Computed properties of Al3SbO7 (R3m)

This crystal was modelled from Al3PO7 (R3m; itself a constructed crystal) by replacing P by Sb.

The geometry is from r2SCAN (VASP, 520 eV cutoff) under symmetry constraints. Single-point runs followed with G0W0@HSE06 (VASP). Values from PBEsol (VASP) follow a separate relaxation.

Computing times, on virtual CPUs of a shared Intel Xeon server
Method | k-points | One run
r2SCAN (VASP) | 6×6×6 | not given
PBEsol (VASP) | 6×6×6 | not given
rSCAN (GPAW) | 6×6×6 | 4.1 min on 6 CPUs
TASK (GPAW) | 6×6×6 | 4.6 min on 2 CPUs
DD-r2SCANH (VASP) | 3×3×3 | not given
HSE06 (VASP) | 3×3×3 | not given
G0W0@HSE06 (VASP) | 4×4×4 | not given
evGW@r2SCAN (VASP) | 2×2×2 | not given
G0W0+BSE (VASP) | 7×7×7 | not given
One run is the wall time to compute the 11-atom cell from scratch, at fixed geometry with those k-points, plus any analysis of its bands, orbitals and charges, which differs between methods. One run of DD-r2SCANH (VASP) leaves out the run for its permittivity. Semilocal runs correct the energies, forces and stresses of HSE06 (VASP) for a coarse k-mesh, and a single run's time leaves them out. The time of a method with +BSE in its name includes its semilocal bands and screening, but not the run whose gap it borrows.

The G0W0@HSE06 gap is rough, as its basis and k-mesh aren't fully converged. Spin-orbit coupling is left out of the properties listed below, though the crystal holds Sb.

data_Al3SbO7
_symmetry_space_group_name_H-M 'R3m'
_symmetry_Int_Tables_number 160
_cell_length_a 8.073
_cell_length_b 8.073
_cell_length_c 6.559
_cell_angle_alpha 90
_cell_angle_beta 90
_cell_angle_gamma 120
loop_
_atom_site_label
_atom_site_fract_x
_atom_site_fract_y
_atom_site_fract_z
O1 0 0 0.8477
O2 0.2564 0.1282 0.1033
O3 0.2027 0.4054 0.1993
Al1 0.4235 0.2118 0.3262
Sb1 0 0 0.5547

Property | r2SCAN | G0W0@HSE06 | PBEsol
Band gap (eV) | 2.64 | 5.02 | 1.83
Formation energy (eV/atom) | −2.584 | n/a | −2.393
Volume per atom (Å³) | 11.22 | n/a | 11.26
Mean static permittivity | n/a | n/a | 12.0
Bulk modulus (GPa) | 143 | n/a | 132
Harmonic-mean electron mass (m_e) | 0.529 | n/a | 0.467

In r2SCAN the gap is indirect; the valence edge is mainly O p. evGW@r2SCAN tends to overestimate gaps. The self-consistent evGW@r2SCAN in the program VASP gives a band gap of 5.32 eV. TASK in the program GPAW disagrees on the harmonic-mean electron mass, giving 0.704 m_e. Excitons were added by the Bethe-Salpeter equation (G0W0+BSE, in VASP), on r2SCAN bands moved rigidly to the gap of G0W0@HSE06. In tests, such excitons' binding energies lay 10 to 90% above those of published calculations. The ions are held still. In a polar crystal their screening weakens the real binding, at times severalfold if it is well under 1 eV. The equation's k-mesh and limited bands can put its refractive index 5% off, or 10% near the absorption edge. Too narrow a borrowed gap puts the excitons too low by as much, and an index too high. In G0W0+BSE, the lowest direct exciton's binding energy is 1.21 eV, the lowest bright exciton's energy is 4.22 eV and the mean refractive index at 589 nm is 1.78. The binding energy counts from the smallest direct gap, and that exciton is dark or weak.

At 0 K, PBEsol finds it unstable, with imaginary vibration at the zone centre (down to 48i cm⁻¹).